Relaxed surfaces of CuHg2InSe4 (Cm)

Miller indices refer to the conventional cell with roughly a = 15.9 Å, b = 4.3 Å, c = 7.4 Å, beta = 117.8°. A slab's termination, or an adsorbate's site, needn't be the most stable one. Unless it was free, the lattice is the bulk crystal's, which may come from another functional.

A (20-1) slab (4 Cu, 8 Hg, 4 In and 16 Se atoms), relaxed in RPBE with the first 25 atoms held:
32
Lattice="8.3698 0 0 -2.2542 8.3897 0 0 0 27.6487" pbc="T T F"
Hg 6.629 6.225 6.642
Se 1.591 2.431 6.945
Cu 1.564 4.741 6.894
Se 0.694 6.893 6.886
Cu 3.83 1.917 7.172
Se 6.087 1.631 7.313
Se 4.278 5.657 7.291
Hg 5.453 3.714 8.94
Hg 4.326 7.909 8.94
In 1.259 2.587 9.548
In 0.132 6.782 9.548
Se 0.463 0.124 10.459
Se -0.664 4.319 10.459
Se 3.499 3.189 10.852
Se 2.372 7.384 10.852
Hg 4.268 1.147 12.574
Hg 3.141 5.342 12.574
Cu 7.237 4.193 13.01
Cu 6.11 8.388 13.01
Se 6.713 1.804 13.564
Se 5.586 5.999 13.564
Se 2.148 0.577 14.094
Se 1.021 4.772 14.094
Hg 2.069 2.805 15.594
Hg 0.942 7 15.594
In 6.198 1.71 16.17
In 5.092 5.818 16.167
Se 3.249 7.621 17.027
Se 4.303 3.402 17.059
Se -0.052 2.541 17.646
Se -1.019 6.167 17.644
Hg 0.631 0.17 17.917

A (20-1) slab with N added as an adsorbate (4 Cu, 8 Hg, 4 In, 1 N and 16 Se atoms), relaxed in RPBE with the first 23 atoms held:
33
Lattice="8.3698 0 0 -2.2542 8.3897 0 0 0 27.6487" pbc="T T F"
Hg 0.686 0.188 7.194
Se -0.019 2.549 7.479
Se -0.987 6.182 7.477
Se 4.338 3.412 8.116
Se 3.251 7.622 8.087
In 6.245 1.678 8.947
In 5.118 5.873 8.947
Hg 2.069 2.805 9.554
Hg 0.942 7 9.554
Se 2.148 0.577 11.054
Se 1.021 4.772 11.054
Se 6.713 1.804 11.585
Se 5.586 5.999 11.585
Cu 7.237 4.193 12.138
Cu 6.11 8.388 12.138
Hg 4.268 1.147 12.574
Hg 3.141 5.342 12.574
Se 3.499 3.189 14.296
Se 2.372 7.384 14.296
Se 0.463 0.124 14.69
Se -0.664 4.319 14.69
In 1.259 2.587 15.601
In 0.132 6.782 15.601
Hg 5.41 3.541 16.238
Hg 4.274 8.172 16.236
N 0.632 7.375 17.627
Se 4.333 5.669 17.737
Cu 3.525 0.753 17.919
Se 5.748 1.587 17.998
Se 1.625 2.276 18.188
Cu 2.347 4.486 18.336
Hg 6.592 5.488 19.045
Se 0.76 6.23 19.025

A (20-1) slab with N added as an adsorbate (4 Cu, 8 Hg, 4 In, 1 N and 16 Se atoms), relaxed in RPBE with the first 23 atoms held:
33
Lattice="8.3698 0 0 -2.2542 8.3897 0 0 0 27.6487" pbc="T T F"
Hg 0.686 0.188 7.194
Se -0.019 2.549 7.479
Se -0.987 6.182 7.477
Se 4.338 3.412 8.116
Se 3.251 7.622 8.087
In 6.245 1.678 8.947
In 5.118 5.873 8.947
Hg 2.069 2.805 9.554
Hg 0.942 7 9.554
Se 2.148 0.577 11.054
Se 1.021 4.772 11.054
Se 6.713 1.804 11.585
Se 5.586 5.999 11.585
Cu 7.237 4.193 12.138
Cu 6.11 8.388 12.138
Hg 4.268 1.147 12.574
Hg 3.141 5.342 12.574
Se 3.499 3.189 14.296
Se 2.372 7.384 14.296
Se 0.463 0.124 14.69
Se -0.664 4.319 14.69
In 1.259 2.587 15.601
In 0.132 6.782 15.601
Hg 5.363 3.569 16.321
Hg 4.324 7.999 16.298
Se 4.436 5.679 17.84
Se 5.796 1.537 17.971
Cu 3.485 1.312 18.146
Se 1.192 7.098 18.092
Se 1.288 2.135 18.21
Cu 1.099 4.321 18.902
Hg 6.687 5.851 18.855
N 0.353 5.987 19.358

A (20-1) slab (4 Cu, 8 Hg, 4 In and 16 Se atoms), relaxed in RPBE with the first 23 atoms held:
32
Lattice="8.3698 0 0 -2.2542 8.3897 0 0 0 27.6487" pbc="T T F"
Hg 0.686 0.188 7.194
Se -0.019 2.549 7.479
Se -0.987 6.182 7.477
Se 4.338 3.412 8.116
Se 3.251 7.622 8.087
In 6.245 1.678 8.947
In 5.118 5.873 8.947
Hg 2.069 2.805 9.554
Hg 0.942 7 9.554
Se 2.148 0.577 11.054
Se 1.021 4.772 11.054
Se 6.713 1.804 11.585
Se 5.586 5.999 11.585
Cu 7.237 4.193 12.138
Cu 6.11 8.388 12.138
Hg 4.268 1.147 12.574
Hg 3.141 5.342 12.574
Se 3.499 3.189 14.296
Se 2.372 7.384 14.296
Se 0.463 0.124 14.69
Se -0.664 4.319 14.69
In 1.259 2.587 15.601
In 0.132 6.782 15.601
Hg 5.399 3.608 16.255
Hg 4.063 8.047 16.374
Se 4.228 5.659 17.859
Se 6.065 1.696 18.029
Cu 3.796 1.959 18.107
Se 1.547 2.451 18.218
Cu 1.533 4.761 18.279
Se 0.653 6.908 18.269
Hg 6.579 6.253 18.464

A (20-1) slab with C added as an adsorbate (1 C, 4 Cu, 8 Hg, 4 In and 16 Se atoms), relaxed in RPBE with the first 23 atoms held:
33
Lattice="8.3698 0 0 -2.2542 8.3897 0 0 0 27.6487" pbc="T T F"
Hg 0.686 0.188 7.194
Se -0.019 2.549 7.479
Se -0.987 6.182 7.477
Se 4.338 3.412 8.116
Se 3.251 7.622 8.087
In 6.245 1.678 8.947
In 5.118 5.873 8.947
Hg 2.069 2.805 9.554
Hg 0.942 7 9.554
Se 2.148 0.577 11.054
Se 1.021 4.772 11.054
Se 6.713 1.804 11.585
Se 5.586 5.999 11.585
Cu 7.237 4.193 12.138
Cu 6.11 8.388 12.138
Hg 4.268 1.147 12.574
Hg 3.141 5.342 12.574
Se 3.499 3.189 14.296
Se 2.372 7.384 14.296
Se 0.463 0.124 14.69
Se -0.664 4.319 14.69
In 1.259 2.587 15.601
In 0.132 6.782 15.601
Hg 5.447 3.607 16.137
Hg 4.026 8.128 16.403
Se 4.268 5.668 17.734
C 0.316 6.484 17.876
Se 6.051 1.829 18.028
Cu 3.744 2.11 18.154
Se 1.546 2.889 18.207
Cu 1.891 5.28 18.269
Hg 6.692 6.007 18.436
Se 1.414 7.585 18.893

A (20-1) slab with C added as an adsorbate (1 C, 4 Cu, 8 Hg, 4 In and 16 Se atoms), relaxed in RPBE with the first 23 atoms held:
33
Lattice="8.3698 0 0 -2.2542 8.3897 0 0 0 27.6487" pbc="T T F"
Hg 0.686 0.188 7.194
Se -0.019 2.549 7.479
Se -0.987 6.182 7.477
Se 4.338 3.412 8.116
Se 3.251 7.622 8.087
In 6.245 1.678 8.947
In 5.118 5.873 8.947
Hg 2.069 2.805 9.554
Hg 0.942 7 9.554
Se 2.148 0.577 11.054
Se 1.021 4.772 11.054
Se 6.713 1.804 11.585
Se 5.586 5.999 11.585
Cu 7.237 4.193 12.138
Cu 6.11 8.388 12.138
Hg 4.268 1.147 12.574
Hg 3.141 5.342 12.574
Se 3.499 3.189 14.296
Se 2.372 7.384 14.296
Se 0.463 0.124 14.69
Se -0.664 4.319 14.69
In 1.259 2.587 15.601
In 0.132 6.782 15.601
Hg 5.703 3.375 16.167
Hg 4.317 7.956 16.4
C 4.989 2.526 18.03
Se 1.52 2.618 18.215
Se 0.247 6.975 18.27
Cu 1.191 4.878 18.36
Se 5.566 0.934 18.564
Cu 3.68 3.712 18.63
Hg 6.236 6.283 18.965
Se 3.917 5.793 19.704

A (20-1) slab with C added as an adsorbate (1 C, 4 Cu, 8 Hg, 4 In and 16 Se atoms), relaxed in RPBE with the first 23 atoms held:
33
Lattice="8.3698 0 0 -2.2542 8.3897 0 0 0 27.6487" pbc="T T F"
Hg 0.686 0.188 7.194
Se -0.019 2.549 7.479
Se -0.987 6.182 7.477
Se 4.338 3.412 8.116
Se 3.251 7.622 8.087
In 6.245 1.678 8.947
In 5.118 5.873 8.947
Hg 2.069 2.805 9.554
Hg 0.942 7 9.554
Se 2.148 0.577 11.054
Se 1.021 4.772 11.054
Se 6.713 1.804 11.585
Se 5.586 5.999 11.585
Cu 7.237 4.193 12.138
Cu 6.11 8.388 12.138
Hg 4.268 1.147 12.574
Hg 3.141 5.342 12.574
Se 3.499 3.189 14.296
Se 2.372 7.384 14.296
Se 0.463 0.124 14.69
Se -0.664 4.319 14.69
In 1.259 2.587 15.601
In 0.132 6.782 15.601
Hg 6.439 0.07 16.134
Hg 5.307 3.777 16.369
Se 4.25 6.078 17.813
C 2.471 5.616 17.928
Se 5.863 1.799 18.016
Cu 1.977 3.831 18.046
Cu 3.682 0.966 18.065
Se 1.395 1.646 18.136
Se 1.062 6.909 18.202
Hg 6.713 4.81 22.149

A (20-1) slab (4 Cu, 8 Hg, 4 In and 16 Se atoms), relaxed in RPBE with the first 23 atoms held:
32
Lattice="8.3698 0 0 -2.2542 8.3897 0 0 0 27.6487" pbc="T T F"
Hg 0.686 0.188 7.194
Se -0.019 2.549 7.479
Se -0.987 6.182 7.477
Se 4.338 3.412 8.116
Se 3.251 7.622 8.087
In 6.245 1.678 8.947
In 5.118 5.873 8.947
Hg 2.069 2.805 9.554
Hg 0.942 7 9.554
Se 2.148 0.577 11.054
Se 1.021 4.772 11.054
Se 6.713 1.804 11.585
Se 5.586 5.999 11.585
Cu 7.237 4.193 12.138
Cu 6.11 8.388 12.138
Hg 4.268 1.147 12.574
Hg 3.141 5.342 12.574
Se 3.499 3.189 14.296
Se 2.372 7.384 14.296
Se 0.463 0.124 14.69
Se -0.664 4.319 14.69
In 1.259 2.587 15.601
In 0.132 6.782 15.601
Hg 5.585 3.333 16.015
Hg 3.477 8.004 16.816
Se 5.753 1.899 18.18
Se 1.49 2.398 18.197
Cu 3.73 3.273 18.167
Cu 1.257 4.669 18.296
Se 0.511 6.853 18.263
Se 3.965 5.698 18.458
Hg 6.411 6.244 18.558

A (010) slab with Hg2Se2 beyond the crystal's formula (10 Cu, 22 Hg, 10 In and 42 Se atoms), relaxed in r2SCAN+rVV10:
84
Lattice="14.4999 0 0 -7.2098 13.9026 0 0 0 26.929" pbc="T T F"
Se 4.945 0.623 7.212
Hg 4.538 2.876 8.012
Se 11.047 4.611 8.931
Se -3.551 11.168 8.888
Se 3.627 11.283 9.019
Se 1.056 7.632 9.134
Se 8.068 0.755 9.173
Se 8.413 7.632 9.183
In -3.707 13.726 9.216
Se 1.054 0.756 9.262
Hg 9.141 3.048 9.275
Se 3.624 4.831 9.27
Hg 1.653 3.181 9.68
Hg 1.385 10.084 9.78
Hg 8.731 10.101 9.779
Cu 10.428 6.651 9.877
In 3.023 13.563 9.933
Cu 3.113 7.17 10.028
Hg 11.776 3.627 11.229
Se 7.26 4.269 11.174
Hg -2.474 10.368 11.17
Hg 4.91 10.419 11.24
Cu 0.109 0.088 11.329
Se 12.126 0.819 11.328
Se -0.1 4.353 11.335
In 7.181 6.876 11.306
In -0.157 6.97 11.343
Se -0.085 11.578 11.296
Se 7.248 11.587 11.307
Cu 7.318 0.099 11.36
Se 4.865 0.756 11.387
Se -2.643 7.726 11.419
Hg 4.736 3.455 11.455
Se 4.728 7.797 11.519
In 10.782 0.062 13.464
Se 0.949 0.766 13.464
Se 8.275 0.797 13.464
Hg 1.235 3.372 13.464
Hg 8.394 3.476 13.464
Se 3.543 4.628 13.464
Se 10.809 4.565 13.464
Cu 3.535 7.033 13.464
Cu 10.83 6.978 13.464
Se 8.49 7.719 13.464
Se 1.227 7.806 13.464
Hg 8.195 10.402 13.464
Hg 0.937 10.511 13.464
Se -3.676 11.257 13.464
Se 3.565 11.347 13.464
In -3.769 13.856 13.464
Se 4.728 7.797 15.41
Se 4.865 0.756 15.542
Hg 4.736 3.455 15.474
Se -2.643 7.726 15.51
Cu 0.109 0.088 15.6
Cu 7.318 0.099 15.569
Se 12.126 0.819 15.601
Se -0.1 4.353 15.594
In 7.181 6.876 15.623
In -0.157 6.97 15.586
Se -0.085 11.578 15.633
Se 7.248 11.587 15.622
Hg 11.776 3.627 15.7
Hg 4.91 10.419 15.689
Se 7.26 4.269 15.755
Hg -2.474 10.368 15.759
Cu 3.113 7.17 16.901
In 3.023 13.563 16.996
Cu 10.428 6.651 17.052
Hg 1.385 10.084 17.149
Hg 8.731 10.101 17.15
Hg 1.653 3.181 17.249
Se 1.054 0.756 17.667
Hg 9.141 3.048 17.654
Se 3.624 4.831 17.659
Se 8.413 7.632 17.746
In -3.707 13.726 17.713
Se 8.068 0.755 17.756
Se 1.056 7.632 17.795
Se 3.627 11.283 17.91
Se 11.047 4.611 17.998
Se -3.551 11.168 18.041
Hg 4.538 2.876 18.917
Se 4.945 0.623 19.717

A (010) slab with Hg2Se2 beyond the crystal's formula (5 Cu, 12 Hg, 5 In and 22 Se atoms), relaxed in r2SCAN+rVV10:
44
Lattice="7.25 0 0 0.0401 13.9026 0 0 0 26.929" pbc="T T F"
Se 4.975 0.612 7.204
Hg 4.538 2.861 8.004
Se 3.714 11.137 8.873
Se 1.055 7.668 9.127
In 3.56 13.711 9.186
Se 1.068 0.701 9.251
Se 3.587 4.804 9.273
Hg 1.625 3.128 9.663
Hg 1.471 10.157 9.755
Cu 3.108 7.148 10.009
Hg 4.833 10.5 11.178
Cu 0.099 0.106 11.339
Se 7.104 4.33 11.294
In 7.128 6.947 11.308
Se 7.228 11.591 11.3
Se 4.911 0.717 11.364
Hg 4.557 3.347 11.449
Se 4.69 7.833 11.512
Se 0.999 0.777 13.464
Hg 1.178 3.4 13.464
Se 3.509 4.639 13.464
Cu 3.544 7.046 13.464
Se 1.215 7.754 13.464
Hg 0.912 10.45 13.464
Se 3.559 11.269 13.464
In 3.518 13.872 13.464
Se 4.69 7.833 15.417
Hg 4.557 3.347 15.48
Cu 0.099 0.106 15.59
Se 4.911 0.717 15.565
Se 7.104 4.33 15.635
In 7.128 6.947 15.621
Se 7.228 11.591 15.629
Hg 4.833 10.5 15.751
Cu 3.108 7.148 16.92
Hg 1.471 10.157 17.174
Hg 1.625 3.128 17.266
Se 1.068 0.701 17.678
Se 3.587 4.804 17.656
In 3.56 13.711 17.743
Se 1.055 7.668 17.802
Se 3.714 11.137 18.056
Hg 4.538 2.861 18.925
Se 4.975 0.612 19.725

A (010) slab with Hg6Se6 beyond the crystal's formula (4 Cu, 14 Hg, 4 In and 22 Se atoms), relaxed in r2SCAN+rVV10:
44
Lattice="7.25 0 0 0.0401 13.9026 0 0 0 29.0272" pbc="T T F"
Hg 5.857 2.512 8.814
Se 4.01 4.183 8.875
Se 0.411 0.803 9.104
Hg 2.216 2.51 9.151
Se 1.168 7.655 9.194
Hg 0.686 9.9 9.974
Se 0.036 4.323 11.073
In 7.055 6.899 11.259
Se 4.576 7.724 11.334
Se 7.053 11.801 11.317
Cu 6.972 0.408 11.393
Se 4.591 0.855 11.35
Hg 4.881 3.434 11.822
Hg 5.059 10.155 11.87
Hg 1.205 3.435 13.304
Cu 3.576 7.185 13.425
Se 1.169 7.803 13.414
Hg 0.868 10.452 13.447
In 3.369 0.111 13.485
Se 0.855 0.842 13.463
Se 3.462 4.763 13.5
Se 3.429 11.387 13.558
Se 7.034 4.436 15.469
In 7.014 7.063 15.543
Se 7.107 11.714 15.527
Cu 7.181 0.233 15.602
Se 4.774 0.852 15.613
Hg 4.473 3.501 15.58
Se 4.5 7.793 15.564
Hg 4.85 10.386 15.723
Hg 1.414 3.204 17.157
Hg 1.276 10.385 17.205
Cu 3.367 7.359 17.634
Se 0.931 0.773 17.693
Se 3.408 4.849 17.711
Se 0.986 7.807 17.677
In 3.45 13.851 17.768
Se 3.681 11.274 17.954
Hg 4.29 2.949 19.053
Se 4.773 0.704 19.833
Se 4.056 7.754 19.923
Hg 5.861 9.461 19.876
Hg 2.252 9.463 20.214
Se 0.405 11.134 20.152

A (010) slab with Hg2 beyond the crystal's formula (5 Cu, 12 Hg, 5 In and 20 Se atoms), relaxed in r2SCAN+rVV10:
42
Lattice="7.25 0 0 0.0401 13.9026 0 0 0 26.929" pbc="T T F"
Hg 4.663 1.688 7.898
Se 3.662 11.374 8.932
Se 3.765 4.667 8.954
Se 1.227 7.727 9.201
Se 0.845 0.867 9.258
Hg 1.735 3.262 9.478
In 3.235 13.778 9.608
Hg 1.438 10.192 9.822
Cu 3.24 6.751 9.892
Hg 4.612 3.697 11.245
Hg 4.836 10.421 11.178
Se 7.222 4.396 11.264
In 7.177 7.016 11.32
Se 7.171 11.67 11.309
Cu 7.187 0.185 11.363
Se 4.787 0.893 11.439
Se 4.68 7.8 11.422
In 3.353 0.014 13.464
Se 0.894 0.87 13.464
Hg 1.249 3.497 13.464
Se 3.599 4.67 13.464
Cu 3.608 7.086 13.464
Se 1.274 7.839 13.464
Hg 0.911 10.513 13.464
Se 3.548 11.327 13.464
Se 4.787 0.893 15.49
Se 4.68 7.8 15.507
Cu 7.187 0.185 15.566
In 7.177 7.016 15.609
Se 7.171 11.67 15.62
Hg 4.612 3.697 15.684
Se 7.222 4.396 15.665
Hg 4.836 10.421 15.751
Cu 3.24 6.751 17.037
Hg 1.438 10.192 17.107
In 3.235 13.778 17.321
Hg 1.735 3.262 17.451
Se 0.845 0.867 17.671
Se 1.227 7.727 17.728
Se 3.765 4.667 17.975
Se 3.662 11.374 17.997
Hg 4.663 1.688 19.031

A (010) slab with Hg4Se2 beyond the crystal's formula (5 Cu, 14 Hg, 5 In and 22 Se atoms), relaxed in r2SCAN+rVV10:
46
Lattice="7.25 0 0 0.0401 13.9026 0 0 0 31.1253" pbc="T T F"
Se 1.431 7.415 9.289
Hg 3.399 4.772 9.772
Hg 1.025 9.684 10.09
Se 0.144 4.049 10.974
Se 4.755 0.572 11.196
In 7.236 6.617 11.292
Se 4.798 7.546 11.361
Se 0.105 11.64 11.365
Hg 5.021 3.128 11.655
Hg 5.392 9.974 11.771
Cu 6.806 0.095 12.1
Hg 1.288 3.444 13.264
Cu 3.826 6.89 13.438
Se 3.602 11.157 13.391
In 3.621 13.779 13.386
Se 3.698 4.482 13.451
Se 1.388 7.526 13.457
Hg 1.065 10.161 13.542
Se 1.145 0.764 13.603
Se 4.933 0.621 15.563
Hg 4.663 3.281 15.563
Se 0.021 4.184 15.563
In 7.196 6.781 15.563
Se 4.723 7.6 15.563
Hg 4.928 10.221 15.563
Se 7.267 11.449 15.563
Cu 0.067 13.855 15.563
Se 1.145 0.764 17.523
Hg 1.065 10.161 17.584
Se 3.698 4.482 17.674
Cu 3.826 6.89 17.687
Se 1.388 7.526 17.669
Se 3.602 11.157 17.734
In 3.621 13.779 17.739
Hg 1.288 3.444 17.861
Cu 6.806 0.095 19.026
Hg 5.392 9.974 19.354
Hg 5.021 3.128 19.47
In 7.236 6.617 19.834
Se 4.798 7.546 19.764
Se 0.105 11.64 19.76
Se 4.755 0.572 19.929
Se 0.144 4.049 20.151
Hg 1.025 9.684 21.035
Hg 3.399 4.772 21.353
Se 1.431 7.415 21.836

A (010) slab with Hg6 beyond the crystal's formula (10 Cu, 26 Hg, 10 In and 40 Se atoms), relaxed in r2SCAN+rVV10:
86
Lattice="14.4999 0 0 -7.2098 13.9026 0 0 0 31.1253" pbc="T T F"
Hg 3.229 4.89 9.793
Hg 1.647 7.647 9.904
Hg 8.28 8.713 10.011
Se 7.295 4.414 11.018
Se 0.217 11.61 11.014
Se 7.46 11.62 11.049
Se -0.031 4.321 11.082
Se 12.092 0.713 11.297
Se 4.836 0.77 11.272
Se -2.733 7.77 11.328
Se 4.569 7.852 11.407
Hg -1.736 10.108 11.443
In -0.419 6.739 11.742
In 6.919 6.827 11.688
Hg 5.405 10.283 11.657
Hg 4.996 3.271 11.786
Hg 12.208 3.163 11.965
Cu -0.367 13.67 11.954
Cu 6.923 13.707 11.994
Hg 1.24 3.441 13.3
Hg 8.426 3.444 13.275
Hg 0.991 10.68 13.32
Hg 8.358 10.677 13.347
Se -3.543 11.32 13.295
In 3.565 0.035 13.402
In 10.784 0.039 13.426
Se 3.559 4.693 13.44
Se 10.763 4.713 13.419
Se 3.623 11.325 13.41
Se 1.07 0.823 13.536
Se 8.284 0.823 13.501
Cu -3.629 7.136 13.463
Cu 3.558 7.105 13.453
Se 1.179 7.843 13.511
Se 8.471 7.841 13.55
Cu -0.031 0.106 15.563
Cu 7.255 0.1 15.563
Se 4.909 0.836 15.563
Se 12.141 0.879 15.563
Hg 4.558 3.485 15.563
Hg 11.79 3.559 15.563
Se -0.081 4.368 15.563
Se 7.17 4.357 15.563
In 7.021 6.947 15.563
In -0.216 6.961 15.563
Se -2.671 7.818 15.563
Se 4.546 7.772 15.563
Hg 4.965 10.37 15.563
Hg -2.397 10.474 15.563
Se 0.004 11.589 15.563
Se 7.277 11.595 15.563
Se 1.07 0.823 17.589
Se 8.284 0.823 17.624
Se 1.179 7.843 17.615
Se 8.471 7.841 17.575
In 3.565 0.035 17.723
In 10.784 0.039 17.699
Se 3.559 4.693 17.686
Se 10.763 4.713 17.707
Cu -3.629 7.136 17.663
Cu 3.558 7.105 17.672
Se 3.623 11.325 17.715
Hg 1.24 3.441 17.825
Hg 8.426 3.444 17.85
Hg 0.991 10.68 17.805
Hg 8.358 10.677 17.778
Se -3.543 11.32 17.831
Cu 6.923 13.707 19.132
Hg 12.208 3.163 19.16
Cu -0.367 13.67 19.172
Hg 4.996 3.271 19.34
In -0.419 6.739 19.383
In 6.919 6.827 19.437
Hg 5.405 10.283 19.468
Se 4.569 7.852 19.718
Hg -1.736 10.108 19.682
Se 12.092 0.713 19.828
Se -2.733 7.77 19.798
Se 4.836 0.77 19.853
Se -0.031 4.321 20.043
Se 7.295 4.414 20.108
Se 0.217 11.61 20.112
Se 7.46 11.62 20.077
Hg 8.28 8.713 21.114
Hg 1.647 7.647 21.222
Hg 3.229 4.89 21.332

A (010) slab with Se2 beyond the crystal's formula (5 Cu, 10 Hg, 5 In and 22 Se atoms), relaxed in r2SCAN+rVV10:
42
Lattice="7.25 0 0 0.0401 13.9026 0 0 0 26.929" pbc="T T F"
Se 4.517 1.795 7.757
Se 3.673 3.722 8.819
Se 3.856 11.338 8.835
Se 1.223 7.614 9.065
Se 0.852 0.473 9.193
In 3.437 13.891 9.296
Hg 1.269 2.947 9.639
Hg 1.686 10.153 9.689
Cu 3.176 7.505 10.152
Hg 4.901 10.557 11.148
In 0.024 6.874 11.236
Hg 4.41 3.289 11.326
Se 7.061 4.271 11.319
Se 0.118 11.456 11.309
Se 4.87 0.625 11.446
Cu 0.1 13.881 11.368
Se 4.875 7.842 11.572
Se 0.938 0.716 13.464
Hg 1.238 3.334 13.464
Se 3.588 4.55 13.464
Cu 3.657 6.967 13.464
Se 1.318 7.596 13.464
Hg 0.955 10.248 13.464
Se 3.608 11.161 13.464
In 3.44 13.764 13.464
Se 4.875 7.842 15.357
Se 4.87 0.625 15.483
Hg 4.41 3.289 15.603
Se 7.061 4.271 15.61
Se 0.118 11.456 15.62
Cu 0.1 13.881 15.561
In 0.024 6.874 15.693
Hg 4.901 10.557 15.781
Cu 3.176 7.505 16.777
Hg 1.686 10.153 17.24
Hg 1.269 2.947 17.29
In 3.437 13.891 17.633
Se 0.852 0.473 17.736
Se 1.223 7.614 17.864
Se 3.673 3.722 18.11
Se 3.856 11.338 18.094
Se 4.517 1.795 19.172

A (010) slab with Hg4In2Se10 beyond the crystal's formula (8 Cu, 20 Hg, 10 In and 42 Se atoms), relaxed in r2SCAN+rVV10:
80
Lattice="14.4999 0 0 -7.2098 13.9026 0 0 0 26.929" pbc="T T F"
Se 4.47 1.842 7.758
Se 3.793 3.814 8.852
Se -3.467 11.453 8.893
Se 10.97 4.701 9.05
Se 0.884 7.423 9.057
Se 3.767 11.347 9.129
Se 7.9 0.873 9.174
Se 8.391 7.76 9.281
In 3.395 0.096 9.389
Se 0.874 0.703 9.363
Hg 9.052 3.12 9.351
Hg 2.007 9.577 9.373
Hg 1.437 3.212 9.762
Hg 8.916 10.238 9.75
Cu 10.381 6.767 9.993
In 2.629 13.404 10.108
Hg -2.305 10.484 11.102
Se 0.198 11.398 11.072
Se 11.963 0.762 11.248
Hg 11.734 3.503 11.25
Se 7.211 4.342 11.203
Se 4.552 7.609 11.316
Se 7.216 11.494 11.338
Hg 4.684 3.429 11.373
Se -0.165 4.37 11.418
In -0.074 7.029 11.37
In 7.056 6.953 11.359
Hg 4.957 10.157 11.439
Cu 0.149 13.808 11.377
Cu 7.227 13.879 11.4
Se 4.904 0.7 11.501
Se -2.598 7.799 11.474
In 10.8 0.045 13.464
Se 0.9 0.713 13.464
Se 8.276 0.777 13.464
Hg 1.29 3.333 13.464
Hg 8.325 3.496 13.464
Se 3.587 4.591 13.464
Se 10.784 4.562 13.464
Cu 10.848 6.984 13.464
Cu 3.676 7.063 13.464
Se 8.478 7.714 13.464
Se 1.29 7.867 13.464
Hg 8.317 10.393 13.464
Hg 0.785 10.732 13.464
Se -3.572 11.184 13.464
Se 3.566 11.339 13.464
In -3.804 13.777 13.464
Se 4.904 0.7 15.428
Se -0.165 4.37 15.511
Se -2.598 7.799 15.455
Hg 4.957 10.157 15.49
Cu 7.227 13.879 15.529
Hg 4.684 3.429 15.556
In -0.074 7.029 15.559
In 7.056 6.953 15.57
Se 4.552 7.609 15.613
Se 7.216 11.494 15.591
Cu 0.149 13.808 15.552
Se 11.963 0.762 15.681
Hg 11.734 3.503 15.679
Se 7.211 4.342 15.726
Hg -2.305 10.484 15.827
Se 0.198 11.398 15.857
In 2.629 13.404 16.821
Cu 10.381 6.767 16.936
Hg 1.437 3.212 17.167
Hg 8.916 10.238 17.179
In 3.395 0.096 17.54
Se 0.874 0.703 17.566
Hg 9.052 3.12 17.578
Se 8.391 7.76 17.648
Hg 2.007 9.577 17.556
Se 7.9 0.873 17.755
Se 3.767 11.347 17.8
Se 10.97 4.701 17.879
Se 0.884 7.423 17.872
Se -3.467 11.453 18.036
Se 3.793 3.814 18.077
Se 4.47 1.842 19.171

A (010) slab with Cu2Hg6Se4 beyond the crystal's formula (12 Cu, 26 Hg, 10 In and 44 Se atoms), relaxed in r2SCAN+rVV10:
92
Lattice="14.4999 0 0 -7.2098 13.9026 0 0 0 26.929" pbc="T T F"
Se 7.563 11.403 6.854
Se 12.132 0.574 7.217
Hg 5.266 1.864 7.775
Cu 7.006 13.505 7.761
Hg 5.378 11.083 7.881
Hg 11.852 2.89 8.076
Se -3.333 11.161 8.852
Se 3.759 4.672 9.004
Se 1.092 7.486 9.137
Se 8.324 7.666 9.119
Hg 8.665 10.301 9.108
In -3.57 13.761 9.14
Se 8.268 0.915 9.231
Se 10.927 4.915 9.229
Se 3.282 11.196 9.205
Hg 1.872 3.051 9.26
In 3.447 13.811 9.329
Se 1.066 0.65 9.38
Hg 8.875 3.373 9.672
Cu 3.154 6.729 9.929
Hg 0.729 9.805 9.947
Cu 10.366 7.275 10.055
Hg 4.516 3.456 11.233
Se -0.016 4.163 11.199
Hg -2.514 10.573 11.246
Se 7.269 11.49 11.166
Cu 7.291 0.263 11.307
Se 7.095 4.428 11.311
In -0.137 6.74 11.328
In 7.121 7.058 11.315
Se 4.88 0.785 11.399
Se 12.117 0.79 11.384
Se 4.604 7.761 11.442
Hg 4.914 10.382 11.383
Se -0.029 11.706 11.377
Cu 7.237 13.878 11.415
Hg 11.917 3.521 11.486
Se -2.493 7.854 11.533
In 3.447 0.017 13.464
In 10.681 0.003 13.464
Se 0.946 0.739 13.464
Se 8.214 0.811 13.464
Hg 1.25 3.376 13.464
Hg 8.35 3.435 13.464
Se 3.594 4.551 13.464
Se 10.699 4.677 13.464
Cu 3.571 6.95 13.464
Cu 10.791 7.085 13.464
Se 1.216 7.656 13.464
Se 8.467 7.834 13.464
Hg 0.851 10.308 13.464
Hg 8.052 10.545 13.464
Se -3.769 11.303 13.464
Se 3.482 11.3 13.464
Hg 11.917 3.521 15.443
Se -2.493 7.854 15.396
Se 4.88 0.785 15.53
Se 12.117 0.79 15.545
Se 4.604 7.761 15.487
Hg 4.914 10.382 15.546
Cu 7.237 13.878 15.514
Cu 7.291 0.263 15.622
Se 7.095 4.428 15.617
In -0.137 6.74 15.601
In 7.121 7.058 15.614
Se -0.029 11.706 15.552
Hg 4.516 3.456 15.696
Se -0.016 4.163 15.73
Hg -2.514 10.573 15.683
Se 7.269 11.49 15.763
Cu 10.366 7.275 16.874
Cu 3.154 6.729 17
Hg 0.729 9.805 16.982
Hg 8.875 3.373 17.257
Se 1.066 0.65 17.549
In 3.447 13.811 17.6
Se 8.268 0.915 17.698
Hg 1.872 3.051 17.669
Se 10.927 4.915 17.7
Se 3.282 11.196 17.724
Se 1.092 7.486 17.792
Se 8.324 7.666 17.81
Hg 8.665 10.301 17.821
In -3.57 13.761 17.789
Se 3.759 4.672 17.925
Se -3.333 11.161 18.077
Hg 11.852 2.89 18.853
Hg 5.378 11.083 19.048
Hg 5.266 1.864 19.154
Cu 7.006 13.505 19.168
Se 12.132 0.574 19.712
Se 7.563 11.403 20.075
